Relaxed structures from a DFT study of Bi on Ir's site at the 1/2⟨110⟩ edge dislocation in Ir (Fm-3m)

They can include metastable forms and reference structures, such as a clean host or a free molecule. Learned potentials proposed many of the starting structures, and made any amorphous part.

The defect in the dipole's cell (BiIr743), relaxed in PBEsol with the first 506 atoms held:
744
Lattice="42.242 0 0 0.0701 26.5451 2.3458 0 0 9.383" pbc="T T T"
Ir 19.674 1.133 0.743
Ir 2.668 1.22 0.73
Ir 16.853 1.278 0.72
Ir 5.489 1.352 0.706
Ir 8.315 1.439 0.677
Ir 11.181 1.449 0.669
Ir 14.026 1.4 0.69
Ir 28.224 7.383 0.734
Ir 30.926 7.353 0.733
Ir 33.63 7.372 0.733
Ir 36.332 7.435 0.734
Ir 25.526 7.457 0.736
Ir 39.026 7.532 0.736
Ir 22.84 7.565 0.741
Ir 41.702 7.654 0.747
Ir 39.303 0.955 0.769
Ir 42.103 1.085 0.75
Ir 20.177 7.7 0.76
Ir 2.107 7.796 0.775
Ir 17.555 7.863 0.803
Ir 4.707 7.96 0.83
Ir 7.276 8.044 0.896
Ir 9.841 8.022 0.949
Ir 12.414 8.031 0.931
Ir 14.977 8.009 0.867
Ir 6.8 3.602 1.431
Ir 9.733 3.622 1.377
Ir 12.665 3.618 1.392
Ir 37.836 3.08 1.538
Ir 21.181 3.238 1.515
Ir 40.616 3.198 1.523
Ir 1.162 3.329 1.503
Ir 18.383 3.382 1.49
Ir 3.962 3.468 1.474
Ir 15.565 3.534 1.456
Ir 26.924 9.634 1.507
Ir 29.598 9.582 1.502
Ir 32.273 9.576 1.502
Ir 34.949 9.616 1.505
Ir 24.257 9.728 1.515
Ir 37.622 9.698 1.511
Ir 40.283 9.813 1.522
Ir 0.686 9.95 1.541
Ir 21.604 9.854 1.529
Ir 40.096 16.521 1.542
Ir 18.97 10.005 1.554
Ir 3.313 10.1 1.57
Ir 5.931 10.223 1.606
Ir 13.737 10.248 1.623
Ir 16.351 10.158 1.589
Ir 8.541 10.271 1.633
Ir 11.137 10.272 1.638
Ir 0.492 16.664 1.564
Ir 19.172 16.71 1.567
Ir 3.149 16.787 1.577
Ir 16.514 16.827 1.579
Ir 5.818 16.881 1.584
Ir 8.494 16.936 1.588
Ir 11.169 16.945 1.59
Ir 13.844 16.908 1.586
Ir 8.284 5.759 2.011
Ir 11.192 5.761 1.983
Ir 14.15 5.728 2.069
Ir 17.116 5.632 2.23
Ir 5.264 5.703 2.182
Ir 30.916 5.138 2.314
Ir 25.435 5.249 2.306
Ir 28.178 5.171 2.312
Ir 33.652 5.159 2.313
Ir 36.393 5.227 2.308
Ir 39.138 5.327 2.3
Ir 22.684 5.359 2.296
Ir 41.892 5.447 2.288
Ir 19.923 5.49 2.277
Ir 2.424 5.579 2.26
Ir 36.253 11.873 2.282
Ir 22.99 12.017 2.301
Ir 38.904 11.98 2.296
Ir 41.544 12.115 2.315
Ir 20.355 12.164 2.323
Ir 1.937 12.261 2.339
Ir 41.312 18.822 2.337
Ir 40.864 25.39 2.347
Ir 1.424 25.523 2.329
Ir 4.221 25.648 2.309
Ir 18.241 25.573 2.321
Ir 7.017 25.749 2.291
Ir 15.44 25.696 2.301
Ir 9.823 25.798 2.282
Ir 12.638 25.779 2.285
Ir 17.726 12.317 2.352
Ir 4.569 12.395 2.368
Ir 15.094 12.433 2.383
Ir 7.204 12.476 2.398
Ir 9.835 12.503 2.415
Ir 12.462 12.49 2.409
Ir 1.739 18.95 2.353
Ir 17.926 18.993 2.353
Ir 4.428 19.056 2.357
Ir 7.128 19.131 2.358
Ir 15.235 19.091 2.356
Ir 9.832 19.166 2.358
Ir 12.534 19.152 2.358
Ir 6.901 1.404 3.036
Ir 12.611 1.437 3.022
Ir 9.741 1.451 3.015
Ir 40.702 1.019 3.105
Ir 1.263 1.153 3.086
Ir 18.266 1.205 3.077
Ir 4.078 1.289 3.065
Ir 15.44 1.345 3.052
Ir 26.874 7.415 3.08
Ir 29.575 7.362 3.079
Ir 32.278 7.357 3.079
Ir 34.981 7.399 3.079
Ir 24.181 7.507 3.083
Ir 37.68 7.48 3.08
Ir 21.505 7.63 3.094
Ir 40.367 7.59 3.086
Ir 0.788 7.722 3.104
Ir 18.86 7.777 3.123
Ir 3.413 7.877 3.145
Ir 40.161 14.284 3.102
Ir 0.554 14.429 3.126
Ir 19.109 14.479 3.132
Ir 3.196 14.561 3.144
Ir 16.465 14.604 3.149
Ir 0.226 21.094 3.146
Ir 2.979 21.211 3.135
Ir 5.723 21.307 3.128
Ir 13.938 21.339 3.125
Ir 16.682 21.254 3.132
Ir 8.463 21.368 3.123
Ir 11.2 21.38 3.123
Ir 16.264 7.949 3.179
Ir 5.994 8.019 3.209
Ir 13.695 8.034 3.247
Ir 5.849 14.661 3.157
Ir 8.505 14.715 3.168
Ir 11.159 14.723 3.171
Ir 13.813 14.687 3.163
Ir 8.557 8.041 3.273
Ir 11.129 8.018 3.297
Ir 8.262 3.624 3.741
Ir 11.193 3.619 3.722
Ir 19.783 3.308 3.849
Ir 2.56 3.398 3.836
Ir 5.374 3.54 3.803
Ir 16.979 3.456 3.82
Ir 14.134 3.597 3.773
Ir 28.261 9.602 3.85
Ir 30.936 9.573 3.847
Ir 33.611 9.59 3.849
Ir 36.449 3.028 3.89
Ir 39.225 3.137 3.877
Ir 22.576 3.172 3.871
Ir 42.009 3.262 3.859
Ir 25.59 9.676 3.856
Ir 36.286 9.652 3.853
Ir 22.928 9.787 3.867
Ir 38.954 9.752 3.861
Ir 20.285 9.927 3.886
Ir 41.608 9.879 3.876
Ir 2.001 10.024 3.9
Ir 17.659 10.085 3.916
Ir 4.623 10.17 3.934
Ir 41.413 16.594 3.9
Ir 1.818 16.728 3.917
Ir 4.482 16.838 3.927
Ir 17.845 16.773 3.92
Ir 7.156 16.914 3.933
Ir 9.832 16.946 3.935
Ir 12.507 16.933 3.934
Ir 15.18 16.873 3.929
Ir 40.962 23.214 3.93
Ir 1.507 23.342 3.911
Ir 18.154 23.39 3.906
Ir 4.286 23.459 3.897
Ir 7.058 23.548 3.886
Ir 15.374 23.501 3.892
Ir 9.83 23.593 3.882
Ir 12.601 23.575 3.884
Ir 15.043 10.213 3.953
Ir 7.238 10.257 3.968
Ir 9.84 10.274 3.984
Ir 12.435 10.265 3.979
Ir 9.744 5.763 4.33
Ir 6.777 5.737 4.43
Ir 12.648 5.752 4.35
Ir 15.676 5.691 4.517
Ir 24.061 5.301 4.647
Ir 37.765 5.274 4.65
Ir 21.305 5.423 4.634
Ir 40.514 5.385 4.641
Ir 1.031 5.513 4.623
Ir 3.833 5.646 4.58
Ir 18.526 5.561 4.604
Ir 37.58 11.921 4.634
Ir 5.619 25.703 4.646
Ir 14.04 25.745 4.637
Ir 8.418 25.781 4.63
Ir 11.232 25.798 4.628
Ir 29.547 5.148 4.66
Ir 32.284 5.142 4.66
Ir 26.807 5.205 4.655
Ir 35.022 5.188 4.657
Ir 40.225 12.045 4.651
Ir 21.671 12.089 4.657
Ir 0.62 12.187 4.672
Ir 19.04 12.241 4.683
Ir 3.253 12.332 4.699
Ir 5.886 12.443 4.729
Ir 16.41 12.382 4.713
Ir 13.778 12.468 4.744
Ir 0.401 18.888 4.692
Ir 3.081 19.006 4.701
Ir 16.582 19.046 4.701
Ir 5.777 19.098 4.703
Ir 13.885 19.127 4.703
Ir 8.48 19.154 4.704
Ir 11.183 19.165 4.704
Ir 39.46 25.323 4.703
Ir 19.644 25.504 4.677
Ir 42.266 25.457 4.684
Ir 2.823 25.587 4.665
Ir 16.84 25.638 4.656
Ir 8.52 12.495 4.755
Ir 11.148 12.501 4.761
Ir 19.675 1.132 5.434
Ir 42.103 1.085 5.442
Ir 2.668 1.22 5.422
Ir 16.853 1.279 5.411
Ir 5.489 1.353 5.398
Ir 8.315 1.439 5.369
Ir 11.181 1.449 5.36
Ir 14.027 1.4 5.381
Ir 28.224 7.383 5.425
Ir 30.926 7.353 5.424
Ir 33.63 7.372 5.425
Ir 36.332 7.435 5.425
Ir 25.526 7.457 5.427
Ir 39.026 7.532 5.428
Ir 22.84 7.565 5.433
Ir 41.702 7.653 5.439
Ir 38.845 14.211 5.434
Ir 39.303 0.955 5.46
Ir 20.177 7.7 5.451
Ir 2.107 7.796 5.467
Ir 17.555 7.863 5.494
Ir 4.706 7.96 5.521
Ir 20.427 14.406 5.467
Ir 41.478 14.357 5.46
Ir 1.874 14.498 5.481
Ir 17.789 14.546 5.487
Ir 4.521 14.617 5.497
Ir 7.177 14.694 5.509
Ir 9.832 14.725 5.517
Ir 12.485 14.711 5.514
Ir 15.139 14.652 5.502
Ir 41.089 21.03 5.501
Ir 1.604 21.155 5.486
Ir 18.057 21.2 5.483
Ir 4.352 21.263 5.477
Ir 7.094 21.343 5.471
Ir 15.309 21.3 5.474
Ir 9.832 21.38 5.468
Ir 12.568 21.366 5.469
Ir 7.276 8.044 5.588
Ir 9.841 8.022 5.641
Ir 12.414 8.031 5.622
Ir 14.977 8.009 5.559
Ir 15.564 3.534 6.148
Ir 6.8 3.602 6.122
Ir 9.733 3.622 6.068
Ir 12.665 3.618 6.084
Ir 37.836 3.08 6.229
Ir 21.181 3.238 6.207
Ir 40.616 3.198 6.214
Ir 1.162 3.329 6.194
Ir 18.384 3.381 6.181
Ir 3.962 3.468 6.166
Ir 26.924 9.634 6.198
Ir 29.598 9.582 6.194
Ir 32.273 9.576 6.193
Ir 34.949 9.616 6.197
Ir 24.257 9.728 6.206
Ir 37.622 9.698 6.203
Ir 40.283 9.813 6.213
Ir 0.686 9.95 6.232
Ir 21.604 9.854 6.221
Ir 18.97 10.005 6.245
Ir 40.096 16.521 6.234
Ir 2.897 23.403 6.249
Ir 16.763 23.449 6.244
Ir 5.673 23.508 6.236
Ir 13.988 23.544 6.232
Ir 8.444 23.577 6.229
Ir 11.215 23.592 6.228
Ir 3.313 10.1 6.262
Ir 5.931 10.223 6.298
Ir 13.737 10.248 6.314
Ir 16.351 10.158 6.28
Ir 8.541 10.271 6.324
Ir 11.137 10.272 6.33
Ir 0.492 16.664 6.256
Ir 19.172 16.71 6.259
Ir 3.149 16.787 6.269
Ir 16.514 16.827 6.271
Ir 5.818 16.881 6.276
Ir 8.494 16.936 6.28
Ir 11.169 16.945 6.281
Ir 13.844 16.908 6.277
Ir 0.115 23.28 6.266
Ir 8.284 5.759 6.702
Ir 11.192 5.761 6.675
Ir 14.15 5.728 6.76
Ir 17.116 5.632 6.922
Ir 5.264 5.703 6.873
Ir 30.916 5.138 7.006
Ir 25.435 5.249 6.998
Ir 28.178 5.17 7.004
Ir 33.652 5.159 7.005
Ir 36.393 5.227 7
Ir 39.138 5.327 6.992
Ir 22.684 5.359 6.987
Ir 41.892 5.447 6.98
Ir 19.923 5.49 6.968
Ir 2.424 5.579 6.952
Ir 36.253 11.873 6.973
Ir 22.99 12.017 6.993
Ir 38.904 11.98 6.988
Ir 41.544 12.115 7.006
Ir 20.355 12.164 7.015
Ir 1.936 12.261 7.031
Ir 17.726 12.317 7.043
Ir 41.312 18.822 7.029
Ir 1.739 18.95 7.044
Ir 17.926 18.993 7.044
Ir 4.428 19.056 7.048
Ir 7.128 19.131 7.049
Ir 15.235 19.091 7.048
Ir 9.832 19.166 7.05
Ir 12.534 19.152 7.049
Ir 40.864 25.39 7.039
Ir 1.424 25.523 7.02
Ir 4.221 25.648 7.001
Ir 18.241 25.573 7.013
Ir 7.017 25.749 6.983
Ir 15.441 25.696 6.992
Ir 9.823 25.798 6.973
Ir 12.638 25.779 6.977
Ir 4.569 12.395 7.059
Ir 15.094 12.433 7.075
Ir 7.204 12.476 7.089
Ir 9.835 12.503 7.106
Ir 12.462 12.49 7.101
Ir 15.44 1.345 7.743
Ir 6.901 1.405 7.728
Ir 12.611 1.437 7.714
Ir 9.741 1.451 7.706
Ir 40.702 1.019 7.797
Ir 1.264 1.153 7.778
Ir 18.266 1.205 7.769
Ir 4.078 1.289 7.756
Ir 26.874 7.415 7.772
Ir 29.575 7.362 7.77
Ir 32.278 7.357 7.77
Ir 34.981 7.399 7.771
Ir 24.181 7.507 7.775
Ir 37.68 7.48 7.772
Ir 21.505 7.63 7.786
Ir 40.367 7.59 7.777
Ir 0.788 7.722 7.796
Ir 18.86 7.777 7.815
Ir 3.413 7.877 7.837
Ir 40.161 14.284 7.794
Ir 0.554 14.429 7.817
Ir 19.109 14.479 7.824
Ir 3.196 14.561 7.835
Ir 16.465 14.604 7.841
Ir 5.849 14.661 7.849
Ir 0.226 21.094 7.838
Ir 2.979 21.211 7.827
Ir 5.723 21.307 7.819
Ir 13.938 21.339 7.817
Ir 16.682 21.254 7.824
Ir 8.463 21.368 7.815
Ir 11.2 21.38 7.814
Ir 16.264 7.949 7.87
Ir 5.994 8.019 7.9
Ir 13.695 8.034 7.938
Ir 8.505 14.715 7.86
Ir 11.159 14.723 7.863
Ir 13.813 14.687 7.855
Ir 8.558 8.041 7.964
Ir 11.129 8.018 7.988
Ir 8.262 3.625 8.433
Ir 11.194 3.619 8.413
Ir 19.783 3.308 8.541
Ir 2.56 3.398 8.527
Ir 5.374 3.54 8.494
Ir 16.979 3.456 8.511
Ir 14.134 3.597 8.465
Ir 28.261 9.602 8.542
Ir 30.935 9.573 8.539
Ir 33.611 9.59 8.54
Ir 25.59 9.676 8.547
Ir 36.286 9.652 8.545
Ir 36.449 3.028 8.582
Ir 39.225 3.137 8.568
Ir 22.576 3.172 8.562
Ir 42.009 3.262 8.551
Ir 22.928 9.787 8.558
Ir 38.954 9.752 8.553
Ir 20.285 9.927 8.577
Ir 41.608 9.879 8.567
Ir 2.001 10.024 8.591
Ir 17.659 10.085 8.608
Ir 4.623 10.17 8.625
Ir 15.043 10.213 8.644
Ir 41.413 16.594 8.592
Ir 1.818 16.728 8.609
Ir 4.482 16.838 8.619
Ir 17.845 16.773 8.612
Ir 7.156 16.914 8.624
Ir 9.832 16.946 8.627
Ir 12.507 16.933 8.625
Ir 15.18 16.873 8.62
Ir 40.962 23.214 8.622
Ir 1.507 23.342 8.603
Ir 18.154 23.39 8.598
Ir 4.286 23.459 8.588
Ir 7.058 23.548 8.577
Ir 15.374 23.501 8.583
Ir 9.83 23.593 8.574
Ir 12.601 23.575 8.575
Ir 7.238 10.257 8.659
Ir 9.84 10.274 8.675
Ir 12.435 10.265 8.671
Ir 9.744 5.764 9.022
Ir 12.648 5.752 9.041
Ir 6.776 5.737 9.122
Ir 15.676 5.691 9.209
Ir 26.807 5.205 9.347
Ir 35.022 5.188 9.348
Ir 24.061 5.301 9.339
Ir 37.765 5.274 9.342
Ir 21.305 5.423 9.326
Ir 40.515 5.385 9.332
Ir 1.031 5.513 9.315
Ir 3.833 5.646 9.271
Ir 18.526 5.561 9.295
Ir 37.58 11.921 9.326
Ir 40.225 12.045 9.342
Ir 21.671 12.089 9.349
Ir 16.84 25.638 9.348
Ir 5.619 25.703 9.337
Ir 14.04 25.745 9.329
Ir 8.418 25.781 9.322
Ir 11.232 25.798 9.319
Ir 29.547 5.148 9.351
Ir 32.284 5.142 9.352
Ir 0.62 12.187 9.363
Ir 19.04 12.241 9.374
Ir 3.253 12.332 9.39
Ir 5.886 12.443 9.421
Ir 16.41 12.382 9.404
Ir 8.52 12.495 9.446
Ir 13.777 12.468 9.436
Ir 0.401 18.888 9.384
Ir 3.081 19.006 9.393
Ir 16.582 19.046 9.392
Ir 5.777 19.098 9.395
Ir 13.885 19.127 9.395
Ir 8.48 19.154 9.395
Ir 11.183 19.165 9.395
Ir 39.46 25.323 9.395
Ir 19.644 25.504 9.369
Ir 42.266 25.457 9.375
Ir 2.823 25.587 9.356
Ir 11.148 12.501 9.452
Ir 38.845 14.211 10.126
Ir 20.427 14.406 10.159
Ir 41.478 14.357 10.152
Ir 1.874 14.498 10.172
Ir 17.789 14.546 10.179
Ir 4.521 14.617 10.188
Ir 7.177 14.694 10.201
Ir 9.832 14.725 10.209
Ir 12.485 14.711 10.206
Ir 15.139 14.652 10.194
Ir 41.089 21.03 10.192
Ir 1.604 21.155 10.178
Ir 18.057 21.2 10.175
Ir 4.352 21.263 10.168
Ir 7.094 21.343 10.162
Ir 15.309 21.3 10.166
Ir 9.832 21.38 10.16
Ir 12.568 21.366 10.161
Ir 2.897 23.403 10.941
Ir 16.763 23.449 10.936
Ir 5.673 23.508 10.928
Ir 13.988 23.544 10.924
Ir 8.444 23.577 10.92
Ir 11.215 23.592 10.92
Ir 0.115 23.28 10.957
Ir 28.116 0.697 0.749
Ir 30.91 0.658 0.755
Ir 33.725 0.758 0.769
Ir 25.298 0.853 0.752
Ir 36.527 0.862 0.774
Ir 22.479 1.003 0.753
Ir 29.528 2.905 1.528
Ir 32.284 2.915 1.532
Ir 26.767 2.98 1.524
Ir 35.065 2.996 1.539
Ir 23.976 3.11 1.523
Ir 29.629 16.164 1.513
Ir 32.23 16.186 1.502
Ir 27.028 16.258 1.516
Ir 34.833 16.281 1.519
Ir 24.427 16.42 1.541
Ir 37.455 16.394 1.533
Ir 21.808 16.569 1.557
Ir 28.28 11.799 2.285
Ir 30.94 11.769 2.282
Ir 33.597 11.809 2.287
Ir 25.631 11.902 2.296
Ir 30.905 18.331 2.298
Ir 28.38 18.36 2.307
Ir 33.443 18.442 2.27
Ir 25.843 18.571 2.3
Ir 36.028 18.557 2.305
Ir 23.234 18.724 2.334
Ir 38.649 18.684 2.329
Ir 20.594 18.865 2.348
Ir 29.585 24.888 2.33
Ir 26.652 25.145 2.345
Ir 23.831 25.311 2.34
Ir 21.033 25.446 2.334
Ir 32.494 25.072 2.364
Ir 35.309 25.186 2.362
Ir 38.094 25.283 2.357
Ir 29.514 0.657 3.095
Ir 32.31 0.696 3.107
Ir 26.714 0.768 3.096
Ir 35.133 0.814 3.119
Ir 23.883 0.935 3.099
Ir 37.924 0.913 3.118
Ir 21.073 1.071 3.094
Ir 29.62 13.972 3.055
Ir 32.254 13.988 3.064
Ir 26.991 14.057 3.078
Ir 34.89 14.055 3.075
Ir 24.362 14.186 3.096
Ir 37.522 14.162 3.088
Ir 21.738 14.33 3.113
Ir 24.859 20.873 3.148
Ir 22.13 21.009 3.137
Ir 19.406 21.139 3.138
Ir 34.263 20.763 3.193
Ir 37.023 20.851 3.16
Ir 39.754 20.962 3.152
Ir 27.642 20.677 3.259
Ir 31.462 20.662 3.328
Ir 28.15 2.936 3.871
Ir 30.904 2.901 3.876
Ir 33.67 2.95 3.881
Ir 25.376 3.042 3.869
Ir 28.35 16.212 3.874
Ir 30.914 16.161 3.86
Ir 33.524 16.232 3.856
Ir 25.736 16.34 3.876
Ir 36.139 16.337 3.872
Ir 23.12 16.492 3.895
Ir 38.765 16.461 3.887
Ir 20.494 16.642 3.91
Ir 26.472 22.957 3.922
Ir 35.469 22.998 3.942
Ir 23.682 23.133 3.92
Ir 38.219 23.099 3.932
Ir 20.916 23.267 3.912
Ir 29.53 22.661 4.048
Ir 32.693 22.88 3.952
Ir 29.635 19.007 4.542
Ir 26.952 11.84 4.636
Ir 29.609 11.783 4.631
Ir 32.27 11.78 4.63
Ir 34.929 11.833 4.631
Ir 24.306 11.951 4.644
Ir 32.124 18.381 4.623
Ir 27.138 18.455 4.648
Ir 34.702 18.513 4.634
Ir 37.322 18.623 4.665
Ir 24.558 18.654 4.665
Ir 21.924 18.796 4.687
Ir 39.97 18.751 4.682
Ir 19.262 18.931 4.697
Ir 28.153 25.008 4.658
Ir 30.991 24.957 4.67
Ir 33.91 25.134 4.713
Ir 25.24 25.234 4.691
Ir 36.702 25.232 4.705
Ir 22.431 25.379 4.683
Ir 28.114 0.699 5.44
Ir 30.913 0.66 5.446
Ir 25.295 0.856 5.445
Ir 22.481 1.002 5.443
Ir 28.303 14.011 5.408
Ir 30.939 13.973 5.401
Ir 33.573 14.012 5.413
Ir 25.675 14.115 5.431
Ir 36.205 14.107 5.427
Ir 33.725 0.758 5.461
Ir 36.526 0.862 5.465
Ir 23.051 14.257 5.45
Ir 32.939 20.699 5.549
Ir 26.182 20.784 5.48
Ir 35.671 20.803 5.522
Ir 23.474 20.94 5.491
Ir 38.384 20.907 5.499
Ir 20.772 21.077 5.483
Ir 29.527 2.903 6.224
Ir 32.282 2.915 6.223
Ir 26.769 2.979 6.216
Ir 35.063 2.996 6.23
Ir 23.977 3.111 6.215
Ir 29.629 16.178 6.19
Ir 32.22 16.197 6.195
Ir 27.039 16.275 6.211
Ir 34.828 16.286 6.209
Ir 24.431 16.425 6.232
Ir 37.453 16.395 6.224
Ir 21.81 16.571 6.249
Ir 29.546 20.878 6.214
Ir 27.807 22.851 6.243
Ir 31.33 22.789 6.27
Ir 34.085 22.952 6.295
Ir 25.064 23.063 6.271
Ir 36.849 23.051 6.286
Ir 22.294 23.204 6.263
Ir 39.606 23.156 6.277
Ir 19.526 23.331 6.255
Ir 30.889 18.371 6.939
Ir 28.278 11.8 6.978
Ir 30.941 11.769 6.974
Ir 33.601 11.8 6.974
Ir 25.627 11.891 6.983
Ir 28.407 18.425 6.962
Ir 33.44 18.444 6.976
Ir 25.85 18.586 7.008
Ir 36.028 18.557 6.997
Ir 23.236 18.725 7.026
Ir 38.648 18.685 7.02
Ir 20.595 18.867 7.039
Ir 29.572 24.976 6.998
Ir 26.664 25.137 7.029
Ir 32.48 25.06 7.047
Ir 23.833 25.31 7.03
Ir 38.093 25.283 7.048
Ir 21.033 25.446 7.024
Ir 35.307 25.184 7.053
Ir 29.62 13.975 7.745
Ir 29.514 0.64 7.793
Ir 32.305 0.692 7.797
Ir 26.72 0.763 7.786
Ir 35.134 0.814 7.809
Ir 23.881 0.935 7.791
Ir 37.923 0.913 7.808
Ir 21.073 1.071 7.785
Ir 26.989 14.049 7.766
Ir 32.256 13.98 7.753
Ir 34.89 14.053 7.765
Ir 24.363 14.186 7.786
Ir 37.523 14.161 7.778
Ir 21.738 14.33 7.804
Ir 27.521 20.704 7.832
Ir 37.028 20.85 7.848
Ir 24.841 20.877 7.844
Ir 22.117 21.008 7.827
Ir 39.757 20.962 7.842
Ir 19.399 21.139 7.828
Ir 31.509 20.681 7.932
Ir 34.267 20.765 7.887
Ir 29.509 22.667 8.377
Ir 28.329 16.207 8.547
Ir 30.928 16.164 8.538
Ir 33.531 16.224 8.545
Ir 28.151 2.932 8.564
Ir 30.903 2.897 8.568
Ir 33.668 2.946 8.571
Ir 25.378 3.039 8.56
Ir 25.729 16.336 8.562
Ir 36.142 16.336 8.563
Ir 23.118 16.494 8.586
Ir 38.768 16.459 8.577
Ir 20.491 16.64 8.6
Ir 26.446 22.974 8.63
Ir 35.479 22.997 8.633
Ir 23.669 23.133 8.611
Ir 38.221 23.099 8.624
Ir 20.913 23.267 8.603
Ir 32.717 22.887 8.65
Ir 26.95 11.839 9.325
Ir 29.609 11.789 9.316
Ir 32.273 11.777 9.319
Ir 34.929 11.832 9.322
Ir 24.305 11.949 9.335
Ir 29.651 18.36 9.326
Ir 32.16 18.397 9.307
Ir 27.125 18.482 9.332
Ir 34.728 18.505 9.327
Ir 37.333 18.622 9.355
Ir 24.541 18.651 9.36
Ir 39.972 18.75 9.374
Ir 21.916 18.796 9.379
Ir 19.261 18.93 9.389
Ir 30.981 24.935 9.359
Ir 28.163 24.987 9.351
Ir 33.904 25.133 9.4
Ir 25.236 25.236 9.378
Ir 36.704 25.234 9.397
Ir 22.428 25.381 9.375
Ir 28.3 14.002 10.102
Ir 30.943 13.967 10.094
Ir 33.576 14.009 10.103
Ir 25.672 14.111 10.119
Ir 36.207 14.105 10.119
Ir 23.05 14.257 10.142
Ir 32.925 20.705 10.237
Ir 26.195 20.783 10.181
Ir 35.678 20.8 10.212
Ir 23.466 20.94 10.18
Ir 38.385 20.908 10.192
Ir 20.77 21.077 10.175
Bi 29.571 20.817 10.48
Ir 19.526 23.331 10.947
Ir 31.355 22.827 11.013
Ir 27.794 22.884 10.976
Ir 34.102 22.946 10.984
Ir 25.051 23.054 10.96
Ir 36.848 23.051 10.976
Ir 22.295 23.204 10.955
Ir 39.607 23.156 10.968
